Relaxed structures: Cr(110) on W-ended WC(0001) (tungsten carbide structure)

The metal film is strained to fit the substrate, and the learned potential PET-MAD placed it. DFT then relaxed the substrate's upper half and the film's two nearest planes, with the rest of the film rigid.

The substrate's slab alone (30 C and 30 W atoms), relaxed in r2SCAN+rVV10:
60
Lattice="4.36 2.5173 0 -7.2667 12.5863 0 0 0 26.0535" pbc="T T F"
C 1.447 0.84 5.5
C -0.007 3.357 5.5
C 2.9 3.357 5.5
C -1.46 5.874 5.5
C 1.447 5.874 5.5
C -2.913 8.392 5.5
C -0.007 8.392 5.5
C -4.367 10.909 5.5
C -1.46 10.909 5.5
C -2.913 13.426 5.5
W 1.45 2.518 6.59
W 4.357 2.518 6.59
W -0.003 5.036 6.59
W 2.904 5.036 6.59
W -1.456 7.553 6.59
W 1.45 7.553 6.59
W -2.91 10.07 6.59
W -0.003 10.07 6.59
W -4.363 12.587 6.59
W -1.457 12.587 6.59
C 1.453 0.839 8.089
C 0 3.356 8.089
C 2.907 3.356 8.089
C -1.453 5.874 8.089
C 1.453 5.874 8.089
C -2.907 8.391 8.089
C 0 8.391 8.089
C -4.36 10.908 8.089
C -1.453 10.908 8.089
C -2.907 13.425 8.089
W 1.452 2.517 9.46
W 4.359 2.517 9.46
W -0.001 5.034 9.46
W 2.906 5.034 9.46
W -1.454 7.551 9.46
W 1.452 7.551 9.46
W -2.908 10.069 9.46
W -0.001 10.069 9.46
W -4.361 12.586 9.46
W -1.454 12.586 9.46
C 1.451 0.838 10.905
C -0.002 3.356 10.905
C 2.905 3.356 10.905
C -1.455 5.873 10.905
C 1.451 5.873 10.905
C -2.909 8.39 10.905
C -0.002 8.39 10.905
C -4.362 10.907 10.905
C -1.455 10.907 10.905
C -2.909 13.425 10.905
W 1.452 2.517 12.259
W 4.359 2.517 12.259
W -0.001 5.034 12.259
W 2.906 5.034 12.259
W -1.454 7.552 12.259
W 1.453 7.552 12.259
W -2.908 10.069 12.259
W -0.001 10.069 12.259
W -4.361 12.586 12.259
W -1.454 12.586 12.259

The strained film alone (48 Cr atoms), relaxed in r2SCAN+rVV10:
48
Lattice="4.36 2.5173 0 -7.2667 12.5863 0 0 0 26.0535" pbc="T T F"
Cr 0.864 1.344 14.556
Cr 3.044 2.602 14.556
Cr 0.38 3.861 14.556
Cr -2.285 5.12 14.556
Cr 2.56 5.12 14.556
Cr -0.105 6.378 14.556
Cr -2.769 7.637 14.556
Cr -0.589 8.895 14.556
Cr -3.254 10.154 14.556
Cr -5.918 11.413 14.556
Cr -1.074 11.413 14.556
Cr -3.738 12.671 14.556
Cr -0.468 1.973 16.646
Cr 1.712 3.232 16.646
Cr -0.953 4.49 16.646
Cr 1.227 5.749 16.646
Cr -1.437 7.008 16.646
Cr -4.102 8.266 16.646
Cr 0.743 8.266 16.646
Cr -1.922 9.525 16.646
Cr -4.586 10.783 16.646
Cr -2.406 12.042 16.646
Cr -5.07 13.301 16.646
Cr -2.89 14.559 16.646
Cr 0.864 1.344 18.738
Cr 3.044 2.602 18.738
Cr 0.379 3.861 18.738
Cr -2.285 5.12 18.738
Cr 2.56 5.12 18.738
Cr -0.105 6.378 18.738
Cr -2.769 7.637 18.738
Cr -0.59 8.896 18.738
Cr -3.254 10.154 18.738
Cr -5.918 11.413 18.738
Cr -1.074 11.413 18.738
Cr -3.738 12.671 18.738
Cr -0.468 1.973 20.821
Cr 1.712 3.232 20.821
Cr -0.953 4.49 20.821
Cr 1.227 5.749 20.821
Cr -1.437 7.008 20.821
Cr -4.102 8.266 20.821
Cr 0.743 8.266 20.821
Cr -1.922 9.525 20.821
Cr -4.586 10.783 20.821
Cr -2.406 12.042 20.821
Cr -5.071 13.301 20.821
Cr -2.891 14.559 20.821
